Relaxed point defects in C41Si39 (Pm)

Each is one defect in a periodic cell, named by the atoms that it adds and removes. Nearby atoms may have rearranged, and its site needn't be the most stable one. Unless it was free, the lattice is the bulk crystal's, which may come from another functional.

One Si vacancy (C82Si77), relaxed in r2SCAN:
159
Lattice="-10.6168 0 0.0008 -15.9245 0 -10.036 -21.2336 -15.3298 0.0016" pbc="T T T"
C -43.28 -14.019 -10.032
C -37.99 -13.997 -9.984
C -35.345 -12.331 -10.003
C -32.714 -10.804 -10.03
C -35.369 -9.22 -10.026
C -32.719 -7.665 -10.029
C -24.753 -6.109 -10.027
C -32.714 -4.526 -10.03
C -24.728 -2.999 -10.004
C -27.373 -1.332 -9.985
C -22.047 -1.311 -10.034
C -25.001 0 -9.997
C -21.25 0 -9.774
Si -39.845 -13.865 -9.419
Si -34.499 -13.916 -9.372
Si -42.45 -12.382 -9.417
Si -37.145 -12.351 -9.411
Si -39.804 -10.761 -9.419
Si -34.486 -10.775 -9.403
Si -37.147 -9.223 -9.413
Si -31.839 -9.231 -9.415
Si -34.495 -7.665 -9.41
Si -29.188 -7.665 -9.417
Si -31.839 -6.099 -9.415
Si -26.53 -6.107 -9.414
Si -29.187 -4.569 -9.42
Si -23.869 -4.554 -9.404
Si -26.528 -2.978 -9.412
Si -21.216 -2.947 -9.418
Si -18.611 -1.465 -9.421
Si -23.883 -1.413 -9.373
C -15.953 0 -9.429
C -15.932 0 -7.755
C -18.579 -1.508 -7.551
C -34.461 -13.993 -7.454
C -39.813 -13.822 -7.55
C -31.844 -12.406 -7.538
C -37.157 -12.284 -7.541
C -34.49 -10.798 -7.525
C -29.199 -10.754 -7.538
C -31.847 -9.235 -7.533
C -26.538 -9.212 -7.533
C -29.195 -7.665 -7.534
C -23.881 -7.665 -7.53
C -26.538 -6.118 -7.533
C -21.23 -6.095 -7.534
C -18.582 -4.575 -7.539
C -23.873 -4.532 -7.525
C -26.54 -3.046 -7.542
C -21.227 -2.924 -7.539
C -23.845 -1.337 -7.455
Si -36.288 -13.839 -6.958
Si -15.054 -1.491 -6.96
Si -17.66 0 -6.975
Si -30.944 -13.988 -6.893
Si -33.606 -12.371 -6.893
Si -28.319 -12.289 -6.915
Si -36.269 -10.756 -6.908
Si -30.969 -10.804 -6.907
Si -33.619 -9.227 -6.904
Si -28.316 -9.211 -6.906
Si -30.969 -7.665 -6.908
Si -25.659 -7.665 -6.907
Si -28.316 -6.119 -6.906
Si -23.002 -6.103 -6.905
Si -25.653 -4.573 -6.909
Si -20.353 -4.526 -6.908
Si -22.989 -2.959 -6.894
Si -17.702 -3.041 -6.916
Si -20.327 -1.342 -6.894
C -12.811 0 -6.767
C -12.47 0 -5.229
C -36.299 -13.808 -5.063
C -15.065 -1.522 -5.065
C -17.686 0 -5.07
C -30.97 -13.812 -5.017
C -33.62 -12.282 -5.012
C -28.326 -12.276 -5.025
C -30.976 -10.753 -5.016
C -25.663 -10.743 -5.021
C -28.321 -9.206 -5.015
C -23.009 -9.205 -5.019
C -25.665 -7.665 -5.016
C -20.356 -7.665 -5.019
C -23.009 -6.125 -5.019
C -17.704 -6.124 -5.016
C -20.359 -4.577 -5.017
C -15.046 -4.587 -5.021
C -17.709 -3.053 -5.026
C -12.386 -3.048 -5.014
C -20.354 -1.518 -5.018
Si -10.664 0 -4.477
Si -34.529 -13.81 -4.434
Si -29.202 -13.816 -4.408
Si -31.853 -12.288 -4.386
Si -26.555 -12.28 -4.414
Si -29.205 -10.746 -4.394
Si -23.89 -10.743 -4.402
Si -26.547 -9.206 -4.396
Si -21.237 -9.207 -4.399
Si -23.891 -7.665 -4.4
Si -18.584 -7.665 -4.396
Si -21.237 -6.122 -4.399
Si -15.93 -6.124 -4.397
Si -23.89 -4.586 -4.402
Si -18.588 -4.584 -4.395
Si -15.938 -3.05 -4.415
Si -21.237 -3.042 -4.387
Si -18.585 -1.514 -4.408
Si -13.295 -1.52 -4.436
Si -15.935 0 -4.435
C -10.659 0 -2.588
C -5.317 0 -2.577
C -29.209 -13.821 -2.516
C -23.89 -13.816 -2.536
C -26.547 -12.287 -2.525
C -21.234 -12.291 -2.492
C -29.198 -10.749 -2.506
C -23.887 -10.743 -2.52
C -26.544 -9.208 -2.51
C -21.232 -9.208 -2.513
C -23.887 -7.665 -2.516
C -18.58 -7.665 -2.51
C -21.232 -6.122 -2.513
C -15.927 -6.122 -2.511
C -18.581 -4.581 -2.507
C -13.27 -4.587 -2.52
C -15.93 -3.043 -2.526
C -10.618 -3.039 -2.493
C -13.273 -1.513 -2.537
C -7.975 -1.508 -2.518
Si -32.738 -13.842 -1.874
Si -27.434 -13.833 -1.91
Si -30.073 -12.292 -1.87
Si -24.771 -12.282 -1.904
Si -27.423 -10.755 -1.885
Si -22.115 -10.751 -1.886
Si -24.768 -9.206 -1.889
Si -19.459 -9.209 -1.881
Si -22.113 -7.665 -1.888
Si -16.806 -7.665 -1.884
Si -19.459 -6.121 -1.881
Si -14.151 -6.124 -1.89
Si -16.806 -4.575 -1.886
Si -11.498 -4.579 -1.887
Si -14.154 -3.048 -1.904
Si -8.84 -3.037 -1.871
Si -11.504 -1.488 -1.875
Si -6.201 -1.497 -1.911
Si -8.914 0 -1.886
Si -3.574 0 -1.915
C -24.747 -12.303 -0.015
C -22.101 -10.786 0
C -14.141 -9.213 -0.001
C -11.486 -7.665 0.001
C -14.141 -6.117 -0.001
C -11.485 -4.544 0
C -14.13 -3.027 -0.015
C -3.769 0 -0.001
